Relaxed crystal structures

YRuO3 (Pnma), relaxed in r2SCANh:
{"group": "Pnma", "cell": {"a": 5.881, "b": 7.49, "c": 5.168}, "sites": [["Y", "4c", 0.0799, 0.25, 0.4679], ["Ru", "4a", 0, 0, 0], ["O", "4c", 0.4407, 0.25, 0.6293], ["O", "8d", 0.1874, 0.5583, 0.6789]]}
